Relaxed structures: amorphous SiO2/HfO2 with an oxide layer of 50% Ho and 50% Zr

Each slab has the added oxide between SiO2 below and HfO2 above. Learned potentials melted, quenched and relaxed it. DFT then relaxed only its middle, for up to 12 steps.

A slab (Hf24Ho4O110Si24Zr4), relaxed in r2SCAN:
166
Lattice="10.5 0 0 0 10.5 0 0 0 29" pbc="T T F"
O 6.931 1.698 5.086
O 6.355 4.455 5.316
O 7.755 9.486 5.31
O 8.863 3.273 5.435
O 6.727 7.056 5.585
Si 7.271 3.165 5.73
O 9.401 7.14 5.673
Si 6.895 0.259 5.888
O 0.881 2.665 5.923
O 5.298 10.439 5.89
O 4.234 6.1 6
Si 8.002 7.991 5.972
Si 5.842 5.8 6.131
O 1.516 6.285 6.139
O 3.029 1.208 6.508
O 3.01 3.944 6.53
Si 10.006 3.238 6.572
Si 2.876 5.554 6.724
Si 10.464 6.344 6.679
Si 2.219 2.569 6.842
O 10.113 4.796 7.018
Si 4.367 0.51 7.093
O 7.133 3.147 7.343
O 7.339 0.576 7.446
O 8.03 8.326 7.557
O 6.109 5.636 7.718
O 9.803 2.257 7.891
O 5.075 1.674 7.996
O 10.271 7.116 8.103
O 4.183 9.731 8.056
Si 6.678 1.872 8.213
O 2.779 5.827 8.324
O 1.797 2.549 8.422
Si 8.895 7.682 8.761
Si 0.367 2.815 9.14
Si 6.147 6.345 9.164
O 5.136 7.644 9.339
O 0.579 4.461 9.434
O 7.74 6.642 9.425
Si 5.048 9.285 9.398
Si 1.877 5.427 9.643
O 7.149 2.018 9.731
O 6.608 9.596 9.808
O 9.102 8.68 10.007
O 5.584 5.255 10.241
O 1.362 6.8 10.349
O 4.54 2.696 10.414
O 4.253 10.293 10.44
O 0.221 2.139 10.556
O 2.91 4.659 10.668
Si 7.84 9.272 10.879
Si 4.47 4.25 10.955
Si 4.481 1.238 11.155
Si 7.367 1.502 11.246
O 8.344 0.242 11.36
O 5.925 1.107 11.925
Si 1.432 7.191 11.92
O 7.977 2.691 12.103
O 3.312 1.383 12.249
O 3.035 7.365 12.208
O 7.38 8.473 12.202
Ho 1.199 2.511 12.43
O 0.819 8.652 12.373
O 4.861 4.423 12.489
O 0.768 6.071 12.827
Ho 6.191 5.955 13.068
O 8.062 4.961 13.284
O 0.973 0.665 13.368
Si 8.489 3.404 13.423
O 5.174 7.995 13.44
O 10.092 3.53 13.556
Si 3.576 7.932 13.612
Si 1.174 9.621 13.635
O 2.872 9.427 13.902
Hf 3.764 1.251 14.251
O 2.536 2.857 14.285
Hf 6.835 8.97 14.272
Ho 9.901 5.743 14.373
O 7.985 7.331 14.613
O 8.013 2.721 14.842
O 3.21 6.911 14.795
O 5.407 0.096 14.912
O 5.253 2.61 14.861
O 0.386 9.2 14.991
O 8.011 10.438 15.04
O 5.683 5.377 15.158
Si 5.274 3.942 15.809
Hf 6.756 1.399 15.928
O 0.532 4.367 15.996
O 8.51 5.13 16.049
O 5.996 8.332 16.033
O 3.043 0.979 16.088
O 0.238 1.743 16.181
Zr 1.923 2.917 16.187
Zr 9.754 10.314 16.279
O 3.779 4.257 16.404
Hf 9.325 3.318 16.518
Zr 3.979 6.392 16.543
Zr 7.586 6.863 16.588
Ho 4.418 9.933 16.938
O 6.285 3.422 17
O 8.698 8.586 17.031
O 8.417 1.35 17.197
O 3.242 8.135 17.19
O 5.681 1.067 17.649
O 5.78 6.389 17.599
O 2.525 6.015 18.193
O 9.123 6.412 18.209
O 10.394 10.157 18.211
O 2.234 2.914 18.304
O 9.358 3.374 18.461
O 2.964 9.954 18.846
Hf 5.845 2.814 19.036
Hf 9.239 8.41 19.012
Hf 2.488 7.974 19.062
Hf 9.127 1.122 19.288
O 4.561 4.487 19.436
Hf 2.348 1.184 19.481
Hf 2.438 4.55 19.512
O 7.133 4.529 19.5
Hf 9.162 5.039 19.6
Hf 5.874 6.095 19.571
O 8.186 9.937 19.551
O 0.6 7.841 19.83
O 7.443 2.054 19.945
O 0.505 1.722 20.011
O 4.092 2.022 19.962
O 0.585 4.723 19.986
O 7.561 7.262 19.959
O 4.139 7.357 19.958
O 2.317 0.779 21.602
O 5.82 0.78 21.602
O 9.316 0.774 21.599
O 2.312 6.028 21.6
O 5.818 6.031 21.597
O 9.321 6.024 21.598
O 2.318 3.305 21.791
O 5.817 3.306 21.788
O 9.317 3.3 21.794
O 2.318 8.555 21.791
O 5.817 8.556 21.789
O 9.319 8.551 21.791
Hf 0.568 2.186 22.083
Hf 4.067 2.189 22.083
Hf 7.566 2.187 22.084
Hf 0.567 7.434 22.084
Hf 4.066 7.44 22.081
Hf 7.567 7.438 22.079
Hf 2.317 4.772 23.182
Hf 5.818 4.773 23.179
Hf 9.318 4.771 23.183
Hf 2.318 10.022 23.184
Hf 5.819 10.023 23.182
Hf 9.318 10.02 23.182
O 0.565 0.811 23.554
O 4.068 0.814 23.554
O 7.568 0.814 23.558
O 0.569 3.621 23.609
O 4.068 3.623 23.608
O 7.564 3.624 23.609
O 0.565 6.062 23.559
O 4.066 6.064 23.55
O 7.567 6.065 23.55
O 0.568 8.871 23.61
O 4.069 8.872 23.61
O 7.566 8.872 23.606

A slab (Hf24Ho4O110Si24Zr4), relaxed in r2SCAN:
166
Lattice="10.5 0 0 0 10.5 0 0 0 30" pbc="T T F"
O 0.493 5.216 5.495
O 2.573 7.153 5.683
O 10.473 7.84 5.938
O 10.097 2.412 6.099
Si 1.056 6.641 6.121
O 5.292 7.533 6.203
O 3.752 9.564 6.235
O 7.954 8.522 6.348
Si 0.107 3.94 6.487
Si 3.743 7.962 6.535
O 7.368 5.939 6.563
O 5.491 1.182 6.702
Si 6.806 7.455 6.819
O 10.063 10.273 6.825
Si 9.496 8.738 6.891
O 2.925 1.389 6.974
Si 4.159 0.345 7.127
O 8.011 1.134 7.235
Si 9.605 1.288 7.207
O 1.523 3.655 7.191
O 6.892 3.44 7.356
O 9.396 4.462 7.425
Si 6.64 1.864 7.633
Si 7.82 4.749 7.588
O 1.114 6.364 7.713
Si 2.595 2.684 7.865
O 3.295 7.754 8.1
O 3.906 3.559 8.184
O 6.683 7.696 8.43
O 9.544 8.254 8.452
O 10.08 1.79 8.701
O 5.128 5.672 8.652
O 4.412 10.347 8.664
Si 2.109 6.927 8.845
O 7.615 5.301 9.107
O 6.284 1.548 9.198
O 2.072 2.208 9.301
Si 4.027 4.717 9.305
Si 6.416 6.373 9.315
O 2.698 5.613 9.579
O 1.317 7.952 9.808
Si 5.194 0.532 9.91
Si 0.534 2.37 9.866
Si 10.194 7.897 9.875
O 10.384 3.83 10.157
O 9.833 6.386 10.268
O 4.255 1.55 10.687
O 4.527 4.174 10.704
O 6.521 6.685 10.916
O 9.631 8.878 11.03
O 5.557 9.868 11.01
Si 9.887 5.026 11.113
O 0.552 1.633 11.322
Si 4.293 2.858 11.616
O 8.401 4.917 11.806
O 2.745 2.884 12.128
Si 7.393 6.141 12.186
O 0.483 5.154 12.291
Si 4.885 9.48 12.48
Si 1.502 1.987 12.591
O 3.56 8.597 12.583
Si 9.346 8.688 12.611
O 5.422 2.942 12.719
O 8.345 7.345 12.864
O 4.466 0.432 13.129
O 8.752 9.962 13.348
O 6.377 5.76 13.399
O 1.708 0.7 13.533
O 0.156 8.205 13.456
O 6.032 8.863 13.512
O 0.807 2.984 13.748
Si 0.87 4.652 13.774
O 2.364 5.194 14.128
Ho 2.076 9.082 14.108
Si 4.366 1.182 14.546
Ho 5.622 3.726 14.637
O 3.567 2.547 14.799
Ho 7.332 10.416 14.817
O 10.342 5.142 14.885
Hf 5.987 7.197 14.853
O 5.893 1.457 15.034
Ho 9.721 7.087 15.195
O 3.645 0.082 15.537
O 4.074 7.897 15.454
Zr 1.39 1.654 15.599
O 5.049 5.568 15.778
Zr 2.919 6.136 15.767
O 1.379 7.571 15.824
O 7.602 6.517 15.874
O 1.029 10.198 15.888
O 6.411 8.884 16.099
O 7.203 3.53 16.227
O 10.099 2.247 16.263
Hf 4.435 9.383 16.871
O 7.93 0.43 16.967
O 9.374 8.481 16.953
O 2.307 2.051 17.24
O 2.366 5.171 17.279
Hf 8.533 2.363 17.357
Hf 6.943 5.187 17.415
Hf 0.928 8.981 17.5
O 2.899 8.857 17.873
Zr 7.662 9.048 17.855
O 8.435 4.241 18.326
O 5.518 4.286 18.444
O 6.484 7.211 18.426
O 5.642 10.08 18.37
O 0.629 0.204 18.671
O 0.649 7.193 18.714
O 0.56 3.841 18.89
Hf 1.828 2.129 19.114
Hf 1.917 5.524 19.151
O 8.86 1.931 19.418
O 3.582 6.524 19.643
O 8.693 9.087 19.638
O 3.331 0.97 19.777
O 2.966 3.756 19.802
Hf 9.55 3.998 20.138
Hf 5.327 7.146 20.117
Zr 5.044 0.311 20.213
Hf 4.891 3.807 20.211
Hf 9.935 0.261 20.274
O 8.677 5.802 20.283
Hf 9.901 7.344 20.323
O 5.878 2.087 20.68
O 0.594 1.915 20.797
O 5.926 5.43 20.844
O 0.649 5.587 20.805
O 5.765 8.984 20.812
O 0.491 9.063 20.86
O 4.666 0.278 22.434
O 9.917 0.275 22.43
O 4.666 3.782 22.437
O 9.918 3.777 22.427
O 4.665 7.278 22.437
O 9.915 7.276 22.427
O 1.946 0.275 22.634
O 7.196 0.274 22.621
O 1.947 3.773 22.631
O 7.196 3.775 22.622
O 1.946 7.276 22.632
O 7.193 7.272 22.629
Hf 0.833 2.024 22.916
Hf 6.081 2.024 22.912
Hf 0.834 5.524 22.912
Hf 6.079 5.522 22.92
Hf 0.832 9.024 22.915
Hf 6.081 9.024 22.914
Hf 3.42 0.275 24.022
Hf 8.667 0.272 24.013
Hf 3.419 3.774 24.023
Hf 8.669 3.772 24.012
Hf 3.419 7.275 24.024
Hf 8.67 7.271 24.013
O 2.274 2.025 24.448
O 4.716 2.028 24.389
O 7.523 2.022 24.436
O 9.964 2.027 24.387
O 2.273 5.525 24.443
O 4.716 5.525 24.398
O 7.524 5.52 24.441
O 9.965 5.522 24.384
O 2.275 9.025 24.447
O 4.718 9.027 24.393
O 7.524 9.025 24.436
O 9.965 9.021 24.387

A slab (Hf24Ho4O110Si24Zr4), relaxed in r2SCAN:
166
Lattice="10.5 0 0 0 10.5 0 0 0 29" pbc="T T F"
O 1.396 0.926 5.232
O 4.021 1.155 5.274
O 2.792 8.955 5.279
O 6.609 2.054 5.427
O 0.823 3.657 5.537
Si 2.76 0.124 5.692
O 9.337 1.757 5.679
O 4.261 6.503 5.729
O 4.731 3.863 5.802
Si 0.438 2.083 5.922
Si 5.057 2.26 5.96
O 1.676 6.366 6.126
Si 2.963 7.455 6.109
O 9.622 5.495 6.339
Si 7.914 2.068 6.432
Si 0.707 5.04 6.476
Si 5.08 5.308 6.527
O 6.716 5.609 6.54
O 8.079 3.522 7.137
Si 8.201 5.135 7.109
O 2.84 0.066 7.311
O 0.707 1.94 7.504
O 7.493 1.018 7.623
O 5.08 1.998 7.573
O 3.342 8.028 7.587
O 5.368 9.921 7.886
O 1.086 4.467 7.988
O 4.499 5.243 8.056
Si 3.788 9.513 8.08
Si 6.01 0.874 8.302
O 8.447 5.785 8.566
Si 0.792 3.009 8.707
O 9.704 7.969 9.254
O 9.86 3.161 9.466
Si 4.576 5.695 9.602
O 0.476 10.398 9.612
O 3.518 9.522 9.667
O 1.748 2.291 9.802
O 6.092 6.179 9.823
Si 9.249 6.493 9.783
O 5.904 1.03 9.895
O 3.596 6.872 10.084
Si 0.09 8.935 10.216
O 0.054 5.775 10.494
O 1.448 8.129 10.507
Si 1.082 1.035 10.613
Si 3.031 8.286 10.583
O 4.291 4.479 10.659
O 7.77 2.435 10.841
Si 9.292 2.825 10.947
O 8.271 6.644 11.081
Si 6.49 1.571 11.315
Si 6.668 6.519 11.303
O 10.268 1.621 11.497
O 9.851 9.104 11.632
O 1.911 0.518 11.849
O 6.021 7.833 11.867
O 5.471 2.625 12.047
O 9.43 4.045 11.972
Si 0.121 5.132 12.008
Si 5.07 4.175 12.053
O 3.408 8.68 12.102
O 6.3 5.206 12.246
O 6.857 0.427 12.344
O 1.564 4.363 12.298
O 10.401 6.17 13.212
O 4.057 4.442 13.386
Zr 9.839 8.137 13.354
Ho 6.166 9.237 13.368
Zr 0.827 1.092 13.563
Si 2.478 3.936 13.562
Si 2.918 8.796 13.619
O 2.597 2.357 13.916
O 7.966 8.129 13.881
O 1.692 7.832 14.008
O 10.268 2.579 14.184
O 2.548 10.25 14.237
O 10.215 10.03 14.258
O 4.298 8.47 14.397
O 5.323 0.922 14.872
O 1.993 4.613 14.967
Zr 3.541 1.1 15.528
O 10.057 7.761 15.51
O 8.577 5.294 15.689
Hf 1.284 6.547 15.658
O 1.171 1.068 15.9
O 6.245 3.772 15.878
O 6.444 9.164 15.867
Ho 7.163 0.843 15.997
Hf 4.493 4.886 15.986
O 3.294 6.576 16.021
Ho 7.924 7.421 15.966
Ho 0.328 3.176 16.108
O 5.838 6.435 16.08
Hf 0.218 9.737 16.255
Si 7.682 4.246 16.444
Zr 4.724 8.155 16.352
O 3.789 2.838 16.727
O 8.499 2.808 16.813
O 8.844 10.048 16.908
O 4.011 10.187 17.038
O 0.695 5.209 17.111
O 1.327 8.088 17.093
O 7.519 4.727 18.045
O 4.407 4.945 18.003
O 6.864 1.043 18.102
O 7.802 7.845 18.2
O 0.761 10.193 18.212
O 0.781 2.805 18.315
O 4.325 7.963 18.355
Hf 4.082 2.969 18.761
Hf 7.885 2.686 18.933
Hf 7.958 9.841 18.898
Hf 0.842 8.101 19.045
Hf 0.752 4.84 19.078
Hf 4.162 9.934 19.067
O 3.098 1.258 19.18
O 9.992 6.506 19.23
O 2.096 6.489 19.344
Hf 0.778 1.175 19.402
O 9.202 1.195 19.368
Hf 7.911 6.211 19.363
Hf 4.169 6.289 19.447
O 5.959 3.156 19.634
O 2.647 3.96 19.731
O 9.394 3.95 19.74
O 6.06 9.5 19.694
O 9.589 9.025 19.791
O 2.501 9.095 19.808
O 6.058 6.503 19.907
O 0.782 5.181 21.344
O 4.286 5.179 21.345
O 7.78 5.18 21.345
O 0.778 10.43 21.344
O 4.288 10.43 21.346
O 7.777 10.43 21.347
O 0.782 2.65 21.533
O 4.284 2.649 21.535
O 7.786 2.65 21.537
O 0.778 7.901 21.547
O 4.282 7.9 21.544
O 7.776 7.899 21.546
Hf 2.534 3.764 21.822
Hf 6.034 3.767 21.822
Hf 9.534 3.765 21.823
Hf 2.53 9.012 21.828
Hf 6.029 9.017 21.834
Hf 9.526 9.013 21.831
Hf 0.78 1.177 22.927
Hf 4.282 1.178 22.929
Hf 7.782 1.179 22.931
Hf 0.779 6.424 22.934
Hf 4.28 6.425 22.933
Hf 7.777 6.424 22.935
O 2.531 2.32 23.347
O 6.033 2.324 23.348
O 2.53 5.125 23.3
O 6.031 5.127 23.304
O 9.53 5.127 23.302
O 2.53 10.378 23.3
O 6.03 10.382 23.31
O 9.527 10.379 23.303
O 9.535 2.322 23.353
O 2.53 7.568 23.356
O 6.027 7.571 23.363
O 9.526 7.568 23.358

A slab (Hf24Ho4O110Si24Zr4), relaxed in r2SCAN:
166
Lattice="10.5 0 0 0 10.5 0 0 0 29" pbc="T T F"
O 1.267 0.123 5.178
O 0.49 7.967 5.283
O 6.557 0.323 5.373
O 2.345 2.781 5.35
O 9.202 10.196 5.419
O 3.813 0.568 5.49
O 9.549 5.747 5.671
Si 2.338 1.19 5.808
O 1.743 5.409 5.835
O 5.148 8.707 5.779
Si 0.176 9.542 5.75
O 7.135 4.186 5.996
Si 5.132 10.328 6.035
O 4.388 4.452 6.063
Si 0.481 6.482 6.068
O 7.004 6.656 6.092
Si 2.765 4.144 6.205
Si 7.849 10.387 6.303
Si 8.097 5.47 6.372
Si 6.256 7.944 6.71
Si 5.749 4.013 6.887
O 7.51 8.94 6.974
O 1.971 1.234 7.391
O 5.652 2.505 7.441
O 0.181 9.492 7.365
O 7.8 0.941 7.565
O 0.517 6.892 7.642
O 5.297 0.058 7.661
O 2.685 3.723 7.776
O 8.501 5.274 7.947
O 5.387 7.601 8.041
Si 6.307 1.23 8.212
O 5.978 4.854 8.277
Si 0.326 8.301 8.433
Si 2.272 2.344 8.521
Si 7.408 4.819 9.068
O 1.713 8.902 9.149
O 2.878 1.073 9.546
O 7.778 3.326 9.537
Si 4.849 7.888 9.502
O 9.7 8.335 9.572
O 1.369 2.986 9.692
O 4.163 9.313 9.674
O 6.247 1.309 9.813
O 3.899 6.596 9.787
Si 2.71 9.966 9.877
O 7.327 5.689 10.401
O 6.04 7.937 10.606
Si 7.179 2.339 10.69
O 8.451 1.412 11.142
Si 1.537 3.439 11.236
O 2.603 4.712 11.189
Si 3.586 6.015 11.253
Si 6.622 6.682 11.463
Ho 9.105 9.071 11.469
O 2.379 9.748 11.493
O 10.444 3.218 11.646
O 6.508 3.044 11.934
O 5.135 5.866 11.97
O 2.686 7.105 11.986
Si 9.722 1.803 12.096
O 10.394 0.347 12.222
O 7.81 7.337 12.342
O 2.248 2.595 12.409
Si 1.895 8.438 12.38
O 0.301 8.173 12.508
O 9.289 2.084 13.645
O 5.679 9.869 13.596
Ho 5.343 3.77 13.674
O 2.645 8.815 13.786
O 8.481 9.63 13.819
Si 2.274 2.389 14.042
Hf 3.82 10.472 14.012
O 3.899 2.043 14.148
O 9.912 5.18 14.19
O 1.684 0.894 14.295
O 7.062 5.179 14.272
Ho 9.474 7.305 14.388
Zr 8.503 3.832 14.475
Si 6.973 9.488 14.526
Hf 10.222 0.207 14.578
O 1.642 3.527 14.946
O 6.706 2.62 15.042
O 1.519 6.51 15.026
O 6.989 7.947 15.03
O 4.603 5.068 15.101
O 0.364 8.959 15.244
O 6.884 0.051 15.764
Zr 5.916 6.289 15.775
Zr 2.22 8.145 15.786
O 3.667 9.925 15.797
Zr 0.636 4.97 16.032
O 9.439 0.75 16.218
Si 6.45 1.556 16.228
O 9.156 3.829 16.298
O 9.69 6.645 16.465
O 4.201 7.278 16.476
O 4.996 1.533 16.879
O 1.698 1.148 17.367
O 7.054 6.01 17.488
O 7.385 1.908 17.567
O 1.745 5.941 17.605
Hf 3.439 0.343 17.684
O 2.457 8.754 17.803
O 7.598 8.889 17.873
Hf 8.772 0.168 18.015
O 0.517 3.737 18.009
Hf 8.933 3.368 18.238
Hf 8.902 7.266 18.2
Hf 3.597 6.612 18.288
O 10.104 9.24 18.251
O 4.654 4.955 18.52
O 3.561 1.992 18.946
O 9.263 5.222 18.919
O 9.779 1.683 18.967
O 4.924 10.243 18.989
Hf 1.508 2.1 19.116
Ho 5.694 1.878 19.311
Hf 0.803 5.397 19.4
Hf 6.332 5.553 19.354
O 5.097 7.35 19.375
Hf 1.181 8.818 19.408
Hf 6.322 8.97 19.451
O 7.234 3.679 19.642
O 10.367 7.241 19.592
O 7.468 0.211 19.82
O 1.981 0.129 19.861
O 2.328 7.075 19.89
O 7.57 7.205 19.901
O 2.052 3.884 19.984
O 1.003 1.961 21.54
O 6.249 1.967 21.545
O 0.994 5.465 21.544
O 6.247 5.461 21.53
O 0.996 8.955 21.545
O 6.249 8.956 21.538
O 3.527 1.959 21.739
O 8.776 1.963 21.733
O 3.521 5.461 21.732
O 8.774 5.463 21.742
O 3.524 8.959 21.733
O 8.775 8.964 21.746
Hf 2.412 0.209 22.024
Hf 7.663 0.213 22.029
Hf 2.411 3.71 22.023
Hf 7.66 3.713 22.023
Hf 2.406 7.21 22.027
Hf 7.662 7.212 22.024
Hf 4.995 1.96 23.128
Hf 10.246 1.963 23.122
Hf 4.997 5.46 23.115
Hf 10.245 5.462 23.131
Hf 4.995 8.957 23.121
Hf 10.247 8.961 23.132
O 1.04 0.212 23.495
O 6.288 0.21 23.496
O 1.04 3.714 23.495
O 3.849 3.712 23.549
O 6.289 3.717 23.496
O 1.039 7.213 23.505
O 3.848 7.21 23.548
O 6.288 7.207 23.491
O 3.849 0.208 23.552
O 9.1 0.219 23.557
O 9.098 3.711 23.552
O 9.097 7.213 23.557

A slab (Hf24Ho4O110Si24Zr4), relaxed in r2SCAN:
166
Lattice="10.5 0 0 0 10.5 0 0 0 29" pbc="T T F"
O 7.506 3.908 5.081
O 5.923 6.235 5.271
O 10.264 2.8 5.359
Si 6.281 4.722 5.843
Si 8.931 3.667 5.868
O 4.933 3.802 5.915
O 3.517 6.931 5.9
O 5.306 8.948 5.913
O 1.143 0.468 5.989
O 2.437 2.69 5.995
Si 5.055 7.336 6.137
O 4.754 1.205 6.207
O 9.44 5.187 6.178
Si 0.943 2.064 6.274
O 1.452 8.335 6.395
Si 3.985 2.627 6.544
O 1.377 5.684 6.72
Si 2.263 7.018 6.903
Si 4.836 10.209 6.872
Si 1.723 9.815 6.974
O 8.547 2.899 7.25
O 6.855 5.044 7.332
O 3.308 9.922 7.299
Si 10.419 5.594 7.399
O 5.298 7.05 7.724
O 0.447 2.175 7.844
O 3.798 2.827 8.148
O 10.167 6.987 8.175
O 5.816 10.239 8.177
Si 6.586 6.3 8.316
Si 9.658 3 8.429
O 7.691 7.498 8.381
O 1.031 9.946 8.396
O 2.628 7.058 8.484
O 10.247 4.505 8.581
Si 9.049 7.478 9.237
Si 5.607 0.272 9.697
Si 3.693 2.633 9.729
O 9.398 8.984 9.677
O 6.285 5.623 9.793
Si 0.428 9.502 9.815
O 9.562 2.423 9.933
O 4.188 1.087 9.975
O 6.873 1.207 10.018
Si 2.547 7.315 10.07
O 2.242 3.149 10.286
O 8.859 6.416 10.419
O 1.26 8.24 10.395
O 4.725 3.596 10.509
O 2.558 5.791 10.535
O 5.735 9.533 10.7
O 0.412 0.274 10.798
Si 6.04 4.448 10.874
O 3.729 8.027 10.892
O 7.235 3.412 11.125
Si 1.827 4.508 11.146
Si 10.117 1.604 11.239
O 0.282 4.892 11.274
Si 7.254 1.817 11.476
Si 9.57 5.864 11.776
Si 4.86 8.737 11.783
O 8.712 1.311 12.003
O 0.58 2.296 12.363
O 5.638 4.976 12.4
O 5.858 7.603 12.398
O 6.253 1.348 12.637
O 2.472 4.418 12.612
O 9.956 7.22 12.579
O 8.643 4.967 12.711
O 4.437 9.671 13.031
Si 5.807 6.333 13.347
Zr 3.888 3.942 13.815
Si 0.852 2.073 13.971
Zr 5.398 0.466 14.245
O 4.406 6.051 14.203
O 1.633 8.379 14.17
O 0.725 0.492 14.381
Hf 10.317 7.755 14.422
O 2.28 2.646 14.495
O 6.938 6.302 14.497
O 4.985 2.451 14.629
Ho 8.885 4.622 14.734
O 10.067 2.726 14.798
O 0.111 5.915 15.034
O 6.885 10.353 15.432
O 3.682 0.496 15.638
O 9.013 8.856 15.56
Hf 2.052 9.709 15.639
Ho 9.331 0.761 15.759
O 3.697 4.36 15.816
Ho 2.335 6.381 15.795
O 3.612 8.349 15.966
O 7.235 4.084 16.079
Ho 5.587 5.649 16.175
Zr 3.795 2.37 16.479
O 0.955 7.98 16.489
O 0.553 0.115 16.874
Hf 7.407 8.917 16.947
O 9.213 2.331 17.552
O 1.602 5.081 17.556
O 3.662 6.5 17.615
O 6.121 7.335 17.559
O 8.706 10.269 17.733
O 5.232 2.017 17.755
O 2.232 2.226 17.826
O 9.262 4.859 17.858
Hf 4.14 8.595 17.883
O 5.779 9.824 17.897
Hf 7.508 3.768 18.026
O 5.687 4.626 18.05
Hf 0.013 8.911 17.955
O 2.366 9.577 18.03
Zr 0.443 3.528 18.128
O 8.766 7.754 18.165
Hf 1.983 0.735 19.227
Hf 2.3 6.135 19.216
O 0.624 7.379 19.223
Hf 5.789 0.822 19.291
Hf 9.037 1.057 19.326
Hf 5.415 6.108 19.335
Hf 9.373 6.228 19.326
O 7.366 2.266 19.404
O 0.364 2.122 19.575
O 7.461 5.292 19.71
O 3.982 7.615 19.672
O 0.266 10.116 19.703
O 3.906 0.159 19.77
O 0.473 4.863 19.804
O 3.836 4.927 19.859
O 7.447 10.261 19.904
O 2.155 6.154 21.442
O 5.652 6.158 21.441
O 9.159 6.154 21.445
O 2.156 0.906 21.458
O 5.657 0.91 21.458
O 9.157 0.905 21.459
O 2.156 3.624 21.642
O 5.658 3.629 21.645
O 9.16 3.624 21.64
O 2.155 8.879 21.649
O 9.155 8.879 21.649
O 5.657 8.883 21.652
Hf 0.408 4.741 21.924
Hf 3.906 4.74 21.923
Hf 7.409 4.74 21.921
Hf 0.406 9.993 21.941
Hf 3.906 9.993 21.94
Hf 7.407 9.994 21.942
Hf 2.157 2.156 23.04
Hf 5.658 2.158 23.039
Hf 9.159 2.158 23.039
Hf 2.155 7.4 23.031
Hf 5.655 7.4 23.031
Hf 9.156 7.402 23.032
O 0.409 0.859 23.416
O 3.907 0.858 23.415
O 7.407 0.861 23.417
O 0.409 6.104 23.4
O 3.904 6.103 23.399
O 7.404 6.106 23.395
O 0.406 3.303 23.458
O 3.905 3.301 23.456
O 7.41 3.303 23.454
O 0.404 8.546 23.462
O 3.904 8.544 23.46
O 7.407 8.546 23.464
